Relaxed structures: Pnnm PtO2(010) on F-43m BN(110)

2 cells of PtO2(010) on 3 of BN(110), with [100] along [1-1-2]; the film is strained by −0.9% and −1.8% in the plane and +1.7% along its normal. The learned potential PET-MAD placed the film on the substrate, for up to three pairs of terminations. DFT then relaxed up to 6 Å on each side of the interface, with the rest of the substrate held and the rest of the film rigid, and the same atoms of each slab alone.

The interface (33 B, 33 N, 40 O and 20 Pt atoms), relaxed in r2SCAN+rVV10:
126
Lattice="2.5531 3.6106 0 -5.1061 3.6106 0 0 0 50.4" pbc="T T F"
N -3.83 2.765 6.824
N -1.277 2.765 6.824
N 1.276 2.765 6.824
B -2.554 3.421 7.043
B 0 3.421 7.043
B -2.554 7.031 7.043
B -1.277 1.801 8.047
B -3.83 5.412 8.047
B -1.277 5.412 8.047
N 0 0.923 8.065
N -2.553 4.534 8.065
N 0 4.534 8.065
N -1.277 2.706 9.372
N 1.276 2.706 9.372
B -2.553 3.607 9.388
B 0 3.607 9.388
N -1.277 6.317 9.372
B -2.553 7.217 9.388
N 0 0.903 10.64
B -1.276 1.805 10.64
B 1.277 1.805 10.64
N -2.553 4.513 10.64
N 0 4.513 10.64
B -1.276 5.416 10.64
B 0 0 11.917
N -3.83 2.708 11.917
N -1.276 2.708 11.917
N 1.276 2.708 11.917
B -2.553 3.611 11.917
B 0 3.611 11.917
N 0 0.903 13.193
B -1.276 1.805 13.193
B 1.277 1.805 13.193
N -2.553 4.513 13.193
N 0 4.513 13.193
B -1.276 5.416 13.193
B 0 0 14.47
N -3.83 2.708 14.47
N -1.276 2.708 14.47
N 1.276 2.708 14.47
B -2.553 3.611 14.47
B 0 3.611 14.47
N 0 0.903 15.746
B -1.276 1.805 15.746
B 1.277 1.805 15.746
N -2.553 4.513 15.746
N 0 4.513 15.746
B -1.276 5.416 15.746
B -0.002 0.006 17.029
N -1.286 2.702 16.999
N 1.277 2.711 17.017
B -2.552 3.598 17.006
B -0.01 3.605 17.02
N -1.278 6.319 17.044
N 0.011 0.918 18.279
B -1.285 1.77 18.297
B 1.273 1.817 18.34
N -2.555 4.52 18.342
N -0.016 4.504 18.289
B -1.274 5.392 18.346
B -2.546 3.422 19.379
N -1.311 2.72 19.46
N 1.285 2.784 19.499
B -0.014 0.054 19.588
B -0.039 3.506 19.566
N -3.821 2.766 19.657
O 0.004 0.921 20.736
O -0.113 4.169 20.833
Pt -1.349 5.469 21.641
Pt 1.413 3.624 21.983
O -2.064 4.097 23.047
O 0.492 5.006 23.035
O -2.118 6.734 22.961
O 0.447 2.28 23.087
Pt -3.715 4.464 24.145
Pt -1.164 2.673 24.164
O -0.241 1.26 25.255
O -2.795 3.081 25.256
O -2.8 5.782 25.345
O -0.25 3.98 25.371
Pt 1.386 3.576 26.449
Pt -1.167 5.386 26.446
O 0.457 4.971 27.55
O -2.096 6.777 27.55
O 0.455 2.265 27.628
O -2.098 4.07 27.628
Pt -1.166 2.674 28.739
Pt -3.719 4.48 28.739
O -0.236 1.275 29.848
O -2.789 3.08 29.848
O -0.235 3.983 29.932
O -2.788 5.788 29.932
Pt 1.389 3.576 31.041
Pt -1.165 5.381 31.041
O 0.455 2.265 32.231
O -2.098 4.07 32.231
O 0.457 4.971 32.153
O -2.096 6.777 32.153
Pt -1.166 2.674 33.343
Pt -3.719 4.48 33.343
O -0.236 1.275 34.451
O -2.789 3.08 34.451
O -0.235 3.983 34.535
O -2.788 5.788 34.535
Pt 1.389 3.576 35.645
Pt -1.165 5.381 35.645
O 0.455 2.265 36.835
O -2.098 4.07 36.835
O 0.457 4.971 36.757
O -2.096 6.777 36.757
Pt -1.166 2.674 37.947
Pt -3.719 4.48 37.947
O -0.244 1.27 39.046
O -2.797 3.075 39.046
O -0.239 3.988 39.121
O -2.792 5.794 39.121
Pt 1.383 3.575 40.233
Pt -1.17 5.381 40.233
O 0.445 2.258 41.353
O -2.108 4.063 41.353
O 0.43 4.935 41.428
O -2.123 6.74 41.428
Pt -1.146 2.717 42.48
Pt -3.699 4.523 42.48
O -0.098 1.486 43.596
O -2.651 3.291 43.596

The strained slab of Pnnm PtO2(010) alone (40 O and 20 Pt atoms), relaxed in r2SCAN+rVV10:
60
Lattice="2.5531 3.6106 0 -5.1061 3.6106 0 0 0 35.84" pbc="T T F"
O -0.041 4.224 6.473
O -2.594 6.029 6.473
Pt 1.433 3.603 7.598
Pt -1.12 5.408 7.598
O 0.46 2.222 8.731
O -2.093 4.027 8.73
O 0.463 4.938 8.736
O -2.09 6.743 8.736
Pt -1.155 2.646 9.881
Pt -3.708 4.451 9.881
O -0.224 1.254 10.982
O -2.777 3.059 10.982
O -0.225 3.959 11.083
O -2.778 5.765 11.083
Pt 1.407 3.561 12.174
Pt -1.146 5.366 12.174
O 0.479 4.955 13.276
O -2.074 6.76 13.276
O 0.478 2.249 13.354
O -2.075 4.054 13.354
Pt -1.144 2.658 14.466
Pt -3.697 4.464 14.466
O -0.213 1.258 15.574
O -2.766 3.064 15.574
O -0.212 3.966 15.659
O -2.766 5.772 15.659
Pt 1.411 3.559 16.768
Pt -1.142 5.365 16.768
O 0.479 4.955 17.88
O -2.074 6.76 17.88
O 0.478 2.249 17.958
O -2.075 4.054 17.958
Pt -1.144 2.658 19.07
Pt -3.697 4.464 19.07
O -0.213 1.258 20.178
O -2.766 3.064 20.178
O -0.212 3.966 20.262
O -2.766 5.772 20.262
Pt 1.411 3.559 21.371
Pt -1.142 5.365 21.371
O 0.479 4.955 22.483
O -2.074 6.76 22.483
O 0.478 2.249 22.561
O -2.075 4.054 22.561
Pt -1.144 2.658 23.673
Pt -3.697 4.464 23.673
O -0.221 1.253 24.773
O -2.774 3.059 24.773
O -0.216 3.972 24.848
O -2.769 5.777 24.848
Pt 1.406 3.559 25.959
Pt -1.147 5.365 25.959
O 0.467 2.242 27.08
O -2.086 4.047 27.08
O 0.453 4.918 27.155
O -2.1 6.724 27.155
Pt -1.124 2.701 28.207
Pt -3.677 4.506 28.207
O -0.076 1.47 29.322
O -2.628 3.275 29.322
